Relaxed structures: Fd-3m HfW2(111) on R-3m KNdTe2(0001)

3 cells of HfW2(111) on 4 of KNdTe2(0001), with [11-2] along [1-210]; the film is strained by −0.7% and −0.7% in the plane and +0.5% along its normal. The learned potential PET-MAD placed the film on the substrate, for up to three pairs of terminations. DFT then relaxed up to 6 Å on each side of the interface, with the rest of the substrate held and the rest of the film rigid, and the same atoms of each slab alone.

The interface (18 Hf, 12 K, 12 Nd, 24 Te and 36 W atoms), relaxed in r2SCAN+rVV10:
102
Lattice="-9.1912 0 0 4.5956 -7.9598 0 0 0 51.84" pbc="T T F"
K -2.321 -3.996 6.793
K -4.619 -0.016 6.793
Te -4.619 -5.323 8.744
Te 0.023 -5.295 8.72
Te -6.917 -1.343 8.744
Te -2.275 -1.315 8.72
Nd -2.317 -6.646 10.557
Nd 2.315 -6.628 10.552
Nd -4.615 -2.666 10.557
Nd 0.017 -2.648 10.552
Te -2.298 -3.98 12.367
Te 2.298 -3.98 12.367
Te -4.596 0 12.367
Te 0 0 12.367
K -4.596 -5.307 14.653
K 0 -5.307 14.653
K -6.893 -1.327 14.653
K -2.298 -1.327 14.653
Te -2.298 -6.633 16.939
Te 2.298 -6.633 16.939
Te -4.596 -2.653 16.939
Te 0 -2.653 16.939
Nd -2.298 -3.98 18.711
Nd 2.298 -3.98 18.711
Nd -4.596 0 18.711
Nd 0 0 18.711
Te -4.596 -5.307 20.483
Te 0 -5.307 20.483
Te -6.893 -1.327 20.483
Te -2.298 -1.327 20.483
K -2.298 -6.633 22.769
K 2.298 -6.633 22.769
K -4.596 -2.653 22.769
K 0 -2.653 22.769
Te -2.298 -3.98 25.055
Te 2.298 -3.98 25.055
Te -4.596 0 25.055
Te 0 0 25.055
Nd -4.607 -5.31 26.842
Nd -6.916 -1.336 26.828
Nd 0.014 -5.3 26.853
Nd -2.287 -1.315 26.853
Te -2.313 -6.671 28.567
Te 2.324 -6.614 28.594
Te -4.642 -2.636 28.567
Te 0.017 -2.639 28.581
K -2.36 -4.008 30.536
K 0.062 -7.907 30.767
W -4.279 -7.735 33.784
W -2.022 -6.469 33.803
W 2.558 -6.402 33.783
W 0.323 -5.081 33.802
W -6.608 -3.806 33.779
W -4.27 -2.422 33.801
W -2.031 -1.162 33.789
W -6.611 -1.091 33.802
W -2.021 -3.753 33.861
Hf 0.291 -7.759 35.305
Hf -4.315 -5.112 35.299
Hf 0.294 -2.45 35.304
W 3.355 -7.758 35.921
W -1.24 -5.112 35.948
W -5.843 -2.458 35.93
Hf -2.777 -7.76 36.46
Hf 1.824 -5.105 36.458
Hf -2.775 -2.447 36.474
W 1.819 -7.76 38.12
W -5.072 -6.429 38.111
W -0.476 -6.436 38.124
W -2.778 -5.11 38.127
W -5.073 -3.782 38.118
W -0.474 -3.774 38.121
W -7.373 -2.452 38.119
W -5.072 -1.122 38.116
W -0.479 -1.129 38.117
Hf -2.774 -7.756 39.773
Hf 1.821 -5.103 39.773
Hf -2.774 -2.449 39.773
W 0.289 -7.757 40.329
W -4.307 -5.103 40.329
W 0.289 -2.45 40.329
Hf 3.354 -7.755 40.867
Hf -1.242 -5.101 40.867
Hf -5.837 -2.448 40.867
W -1.24 -7.754 42.517
W -3.538 -6.429 42.512
W 1.058 -6.43 42.513
W -5.836 -5.101 42.517
W -3.537 -3.776 42.513
W 1.058 -3.775 42.512
W -1.24 -2.448 42.517
W -8.133 -1.123 42.513
W -3.538 -1.122 42.512
Hf 3.362 -7.755 44.143
Hf -1.233 -5.101 44.143
Hf -5.829 -2.448 44.143
W -2.766 -7.757 44.655
W 1.83 -5.104 44.655
W -2.766 -2.45 44.655
Hf 0.295 -7.754 45.068
Hf -4.301 -5.1 45.068
Hf 0.295 -2.447 45.068

The strained slab of Fd-3m HfW2(111) alone (18 Hf and 36 W atoms), relaxed in r2SCAN+rVV10:
54
Lattice="-9.1912 0 0 4.5956 -7.9598 0 0 0 25.6" pbc="T T F"
W -4.275 -7.746 7.152
W -2.024 -6.466 7.166
W 2.576 -6.404 7.151
W 0.32 -5.093 7.152
W -6.619 -3.812 7.166
W -2.019 -3.751 7.151
W -4.275 -2.439 7.152
W -2.024 -1.159 7.166
W -6.615 -1.097 7.151
Hf 0.288 -7.76 8.657
Hf -4.307 -5.107 8.657
Hf 0.288 -2.453 8.657
W 3.353 -7.758 9.286
W -1.243 -5.105 9.286
W -5.839 -2.452 9.286
Hf -2.775 -7.758 9.814
Hf 1.821 -5.104 9.814
Hf -2.775 -2.451 9.814
W 1.816 -7.761 11.474
W -5.071 -6.427 11.466
W -0.478 -6.436 11.474
W -2.779 -5.108 11.474
W -5.074 -3.782 11.474
W -0.476 -3.774 11.466
W -7.375 -2.454 11.474
W -5.071 -1.121 11.466
W -0.478 -1.129 11.474
Hf -2.775 -7.756 13.125
Hf 1.821 -5.103 13.125
Hf -2.775 -2.45 13.125
W 0.288 -7.757 13.681
W -4.308 -5.104 13.681
W 0.288 -2.45 13.681
Hf 3.353 -7.755 14.219
Hf -1.242 -5.101 14.219
Hf -5.838 -2.448 14.219
W -1.241 -7.755 15.869
W -3.539 -6.429 15.864
W 1.057 -6.43 15.864
W -5.837 -5.101 15.869
W -3.538 -3.776 15.864
W 1.057 -3.776 15.864
W -1.241 -2.448 15.869
W -8.134 -1.123 15.864
W -3.539 -1.122 15.864
Hf 3.361 -7.755 17.495
Hf -1.234 -5.102 17.495
Hf -5.83 -2.448 17.495
W -2.767 -7.757 18.007
W 1.829 -5.104 18.007
W -2.767 -2.45 18.007
Hf 0.294 -7.754 18.42
Hf -4.302 -5.101 18.42
Hf 0.294 -2.447 18.42

The interface (18 Hf, 12 K, 12 Nd, 24 Te and 36 W atoms), relaxed in r2SCAN+rVV10:
102
Lattice="-9.1912 0 0 4.5956 -7.9598 0 0 0 50.4" pbc="T T F"
K -2.321 -3.996 6.537
K -4.619 -0.016 6.537
Te -4.619 -5.323 8.488
Te 0.023 -5.295 8.464
Te -6.917 -1.343 8.488
Te -2.275 -1.315 8.464
Nd -2.317 -6.646 10.301
Nd 2.315 -6.628 10.296
Nd -4.615 -2.666 10.301
Nd 0.017 -2.648 10.296
Te -2.298 -3.98 12.112
Te 2.298 -3.98 12.112
Te -4.596 0 12.112
Te 0 0 12.112
K -4.596 -5.307 14.397
K 0 -5.307 14.397
K -6.893 -1.327 14.397
K -2.298 -1.327 14.397
Te -2.298 -6.633 16.683
Te 2.298 -6.633 16.683
Te -4.596 -2.653 16.683
Te 0 -2.653 16.683
Nd -2.298 -3.98 18.455
Nd 2.298 -3.98 18.455
Nd -4.596 0 18.455
Nd 0 0 18.455
Te -4.596 -5.307 20.227
Te 0 -5.307 20.227
Te -6.893 -1.327 20.227
Te -2.298 -1.327 20.227
K -2.298 -6.633 22.513
K 2.298 -6.633 22.513
K -4.596 -2.653 22.513
K 0 -2.653 22.513
Te -2.298 -3.98 24.799
Te 2.298 -3.98 24.799
Te -4.596 0 24.799
Te 0 0 24.799
Nd -4.63 -5.299 26.535
Nd 0.047 -5.263 26.507
Nd -6.888 -1.361 26.517
Nd -2.246 -1.293 26.644
Te 0.122 -2.651 28.278
Te -2.765 -6.913 28.413
Te 2.293 -6.453 28.387
Te -4.542 -2.711 28.468
K -0.144 -7.793 29.889
K -1.991 -4.29 29.921
Hf -3.675 -7.619 31.535
Hf 1.135 -4.964 31.602
Hf -3.834 -2.396 31.678
W -1.367 -6.298 33.009
W 0.923 -2.335 33.014
W -1.414 -1.014 33.005
W 0.943 -7.651 33.071
W 3.231 -6.364 33.052
W -3.638 -5.012 33.06
W -1.382 -3.691 33.08
W -6 -3.647 33.1
W -6.017 -1.012 33.075
Hf -3.69 -7.66 34.671
Hf 0.924 -4.997 34.699
Hf -3.683 -2.35 34.724
W -0.617 -7.645 35.248
W -5.208 -5.005 35.248
W -0.614 -2.337 35.238
Hf 2.452 -7.649 35.783
Hf -2.142 -4.997 35.786
Hf -6.748 -2.339 35.792
W -2.149 -7.652 37.439
W -4.447 -6.326 37.438
W 0.149 -6.325 37.438
W 2.446 -4.998 37.439
W -4.447 -3.672 37.438
W 0.148 -3.672 37.438
W -2.149 -2.345 37.439
W -4.447 -1.019 37.438
W 0.149 -1.019 37.438
Hf 2.448 -7.653 39.099
Hf -2.148 -5 39.099
Hf -6.744 -2.347 39.099
W -3.68 -7.653 39.629
W 0.915 -5 39.629
W -3.68 -2.347 39.629
Hf -0.617 -7.652 40.172
Hf -5.212 -4.999 40.172
Hf -0.617 -2.346 40.172
W 3.991 -7.649 41.844
W -2.916 -6.332 41.839
W 1.68 -6.317 41.842
W -0.605 -4.996 41.844
W -2.916 -3.664 41.842
W 1.68 -3.679 41.839
W -5.2 -2.343 41.844
W -7.512 -1.011 41.842
W -2.916 -1.026 41.839
Hf -0.609 -7.647 43.332
Hf -5.205 -4.994 43.332
Hf -0.609 -2.341 43.332
W 2.452 -7.647 43.849
W -2.143 -4.993 43.849
W -6.739 -2.34 43.849

The strained slab of Fd-3m HfW2(111) alone (18 Hf and 36 W atoms), relaxed in r2SCAN+rVV10:
54
Lattice="-9.1912 0 0 4.5956 -7.9598 0 0 0 25.6" pbc="T T F"
Hf -3.708 -7.68 6.693
Hf 0.888 -5.027 6.693
Hf -3.708 -2.373 6.693
W 0.909 -7.688 8.066
W 3.173 -6.377 8.086
W -1.426 -6.34 8.066
W -3.687 -5.034 8.066
W -6.021 -3.687 8.066
W -1.423 -3.723 8.086
W 0.909 -2.381 8.066
W -6.018 -1.07 8.086
W -1.426 -1.033 8.066
Hf -3.712 -7.689 9.731
Hf 0.884 -5.036 9.731
Hf -3.712 -2.382 9.731
W -0.646 -7.685 10.274
W -5.241 -5.031 10.274
W -0.646 -2.378 10.274
Hf 2.419 -7.683 10.813
Hf -2.176 -5.029 10.813
Hf -6.772 -2.376 10.813
W -2.179 -7.687 12.467
W -4.477 -6.361 12.466
W 0.119 -6.36 12.466
W 2.417 -5.033 12.467
W -4.476 -3.707 12.466
W 0.119 -3.707 12.466
W -2.179 -2.38 12.467
W -4.477 -1.054 12.466
W 0.119 -1.054 12.466
Hf 2.418 -7.688 14.126
Hf -2.178 -5.035 14.126
Hf -6.773 -2.382 14.126
W -3.71 -7.689 14.656
W 0.885 -5.035 14.656
W -3.71 -2.382 14.656
Hf -0.646 -7.688 15.2
Hf -5.242 -5.034 15.2
Hf -0.646 -2.381 15.2
W 3.961 -7.684 16.871
W -2.946 -6.367 16.867
W 1.65 -6.353 16.869
W -0.634 -5.031 16.871
W -2.946 -3.699 16.869
W 1.65 -3.714 16.867
W -5.23 -2.378 16.871
W -2.946 -1.061 16.867
W -7.541 -1.046 16.869
Hf -0.638 -7.682 18.359
Hf -5.234 -5.029 18.359
Hf -0.639 -2.376 18.359
W 2.423 -7.682 18.876
W -2.173 -5.029 18.876
W -6.768 -2.375 18.876

The interface (18 Hf, 12 K, 12 Nd, 24 Te and 36 W atoms), relaxed in r2SCAN+rVV10:
102
Lattice="-9.1912 0 0 4.5956 -7.9598 0 0 0 51.2" pbc="T T F"
K -2.321 -3.996 6.639
K -4.619 -0.016 6.639
Te -4.619 -5.323 8.59
Te 0.023 -5.295 8.566
Te -6.917 -1.343 8.59
Te -2.275 -1.315 8.566
Nd -2.317 -6.646 10.403
Nd 2.315 -6.628 10.398
Nd -4.615 -2.666 10.403
Nd 0.017 -2.648 10.398
Te -2.298 -3.98 12.213
Te 2.298 -3.98 12.213
Te -4.596 0 12.213
Te 0 0 12.213
K -4.596 -5.307 14.499
K 0 -5.307 14.499
K -6.893 -1.327 14.499
K -2.298 -1.327 14.499
Te -2.298 -6.633 16.785
Te 2.298 -6.633 16.785
Te -4.596 -2.653 16.785
Te 0 -2.653 16.785
Nd -2.298 -3.98 18.557
Nd 2.298 -3.98 18.557
Nd -4.596 0 18.557
Nd 0 0 18.557
Te -4.596 -5.307 20.329
Te 0 -5.307 20.329
Te -6.893 -1.327 20.329
Te -2.298 -1.327 20.329
K -2.298 -6.633 22.615
K 2.298 -6.633 22.615
K -4.596 -2.653 22.615
K 0 -2.653 22.615
Te -2.298 -3.98 24.901
Te 2.298 -3.98 24.901
Te -4.596 0 24.901
Te 0 0 24.901
Nd -4.637 -5.315 26.647
Nd -6.894 -1.332 26.638
Nd 0.014 -5.29 26.692
Nd -2.275 -1.312 26.698
Te -2.422 -6.645 28.445
Te -4.622 -2.7 28.422
Te 2.311 -6.609 28.459
Te 0.1 -2.604 28.456
K -4.733 -0.001 30.213
K -2.162 -3.955 30.281
Hf 1.719 -3.954 32.836
Hf -2.88 -6.628 32.875
Hf -2.843 -1.298 32.954
W -4.417 -3.968 33.348
W 0.188 -1.344 33.336
W 0.172 -6.619 33.366
Hf 3.243 -6.623 33.938
Hf -1.349 -3.979 33.949
Hf -5.944 -1.319 33.936
W 0.948 -7.951 35.517
W -3.648 -7.95 35.501
W -1.355 -6.629 35.506
W -3.65 -5.302 35.501
W 0.953 -5.291 35.504
W -5.95 -3.972 35.494
W -3.645 -2.644 35.513
W 0.949 -2.649 35.496
W -1.346 -1.319 35.514
Hf 3.247 -6.622 37.145
Hf -1.348 -3.972 37.148
Hf -5.948 -1.317 37.145
W -2.885 -6.625 37.691
W 1.715 -3.971 37.69
W -2.883 -1.32 37.697
Hf 0.183 -6.622 38.248
Hf -4.413 -3.968 38.248
Hf 0.183 -1.315 38.248
W -2.115 -7.948 39.894
W 2.481 -7.95 39.896
W -4.411 -6.622 39.896
W -2.115 -5.296 39.896
W 2.481 -5.295 39.894
W 0.184 -3.969 39.896
W -6.711 -2.643 39.896
W -2.115 -2.642 39.894
W -4.411 -1.315 39.896
Hf 0.184 -6.623 41.565
Hf -4.412 -3.969 41.565
Hf 0.184 -1.316 41.565
W 3.247 -6.622 42.075
W -1.349 -3.968 42.075
W -5.944 -1.315 42.075
Hf -2.881 -6.621 42.69
Hf 1.715 -3.968 42.69
Hf -2.881 -1.314 42.69
W -0.567 -7.933 44.194
W 1.693 -6.622 44.195
W -5.163 -5.28 44.194
W -0.575 -5.321 44.193
W -2.902 -3.969 44.195
W -5.17 -2.668 44.193
W -0.567 -2.627 44.194
W -7.498 -1.316 44.195
W -0.575 -0.015 44.193

The strained slab of Fd-3m HfW2(111) alone (18 Hf and 36 W atoms), relaxed in r2SCAN+rVV10:
54
Lattice="-9.1912 0 0 4.5956 -7.9598 0 0 0 25.6" pbc="T T F"
Hf -2.904 -6.526 7.136
Hf 1.692 -3.872 7.136
Hf -2.904 -1.219 7.136
W 0.146 -6.55 7.58
W -4.45 -3.897 7.58
W 0.146 -1.244 7.58
Hf 3.214 -6.543 8.16
Hf -1.382 -3.89 8.16
Hf -5.978 -1.237 8.16
W -3.678 -7.868 9.733
W 0.914 -7.873 9.734
W -1.384 -6.546 9.734
W -3.681 -5.219 9.734
W 0.917 -5.215 9.733
W -5.979 -3.893 9.734
W -3.679 -2.561 9.733
W 0.914 -2.566 9.734
W -1.384 -1.239 9.734
Hf 3.214 -6.543 11.373
Hf -1.382 -3.89 11.373
Hf -5.977 -1.237 11.373
W -2.915 -6.545 11.918
W 1.681 -3.891 11.918
W -2.915 -1.238 11.918
Hf 0.151 -6.541 12.473
Hf -4.445 -3.888 12.473
Hf 0.151 -1.235 12.473
W -2.147 -7.868 14.12
W 2.449 -7.869 14.122
W -4.443 -6.542 14.122
W -2.147 -5.216 14.122
W 2.449 -5.215 14.12
W 0.153 -3.888 14.122
W -6.742 -2.563 14.122
W -2.147 -2.562 14.12
W -4.443 -1.235 14.122
Hf 0.152 -6.542 15.79
Hf -4.444 -3.889 15.79
Hf 0.152 -1.236 15.79
W 3.215 -6.541 16.301
W -1.381 -3.888 16.301
W -5.976 -1.235 16.301
Hf -2.912 -6.541 16.916
Hf 1.683 -3.887 16.916
Hf -2.912 -1.234 16.916
W -0.599 -7.853 18.42
W 3.989 -7.894 18.419
W 1.661 -6.542 18.421
W -5.195 -5.2 18.42
W -0.607 -5.241 18.419
W -2.934 -3.888 18.421
W -5.202 -2.588 18.419
W -0.599 -2.546 18.42
W -7.53 -1.235 18.421
